Relaxed structures: P63mc BeO(10-10) on P42/mnm GeO2(101)

2 cells of BeO(10-10) on 1 of GeO2(101), with [0001] along [010]; the film is strained by +0.8% and −2.3% in the plane and +0.5% along its normal. The learned potential PET-MAD placed the film on the substrate, for up to three pairs of terminations. DFT then relaxed up to 6 Å on each side of the interface, with the rest of the substrate held and the rest of the film rigid, and the same atoms of each slab alone.

The strained slab of P63mc BeO(10-10) alone (28 Be and 28 O atoms), relaxed in r2SCAN+rVV10:
56
Lattice="4.3996 0 0 0 5.2558 0 0 0 28" pbc="T T F"
O 1.34 0.616 6.618
O 1.34 3.243 6.618
Be 2.818 0.616 6.843
Be 2.818 3.244 6.843
Be 0.778 1.929 7.263
O 3.513 1.93 7.34
Be 0.778 4.557 7.263
O 3.513 4.558 7.34
O 1.318 1.929 8.93
O 1.318 4.557 8.93
Be 2.952 1.929 8.966
Be 2.953 4.557 8.966
Be 0.78 0.615 9.697
O 3.515 0.616 9.714
Be 0.78 3.243 9.697
O 3.515 3.244 9.714
O 1.314 0.614 11.259
Be 2.967 0.617 11.268
O 1.314 3.242 11.259
Be 2.967 3.245 11.268
Be 0.767 1.93 12.05
Be 0.767 4.558 12.05
O 3.514 1.929 12.059
O 3.514 4.557 12.059
O 1.314 1.928 13.599
Be 2.967 1.931 13.608
O 1.314 4.556 13.599
Be 2.967 4.559 13.608
Be 0.767 0.616 14.39
O 3.514 0.615 14.4
Be 0.767 3.244 14.39
O 3.514 3.243 14.4
O 1.314 0.614 15.939
Be 2.967 0.617 15.948
O 1.314 3.242 15.939
Be 2.967 3.245 15.948
Be 0.767 1.93 16.73
O 3.514 1.929 16.74
Be 0.767 4.558 16.73
O 3.514 4.557 16.74
O 1.318 1.93 18.279
Be 2.978 1.929 18.296
O 1.318 4.558 18.279
Be 2.978 4.556 18.296
Be 0.752 0.616 19.022
Be 0.752 3.244 19.022
O 3.519 0.614 19.065
O 3.519 3.242 19.065
O 1.319 0.615 20.643
O 1.319 3.243 20.643
Be 2.98 0.616 20.72
Be 2.98 3.244 20.72
Be 0.621 1.929 21.136
Be 0.621 4.557 21.136
O 3.541 1.93 21.374
O 3.541 4.558 21.374
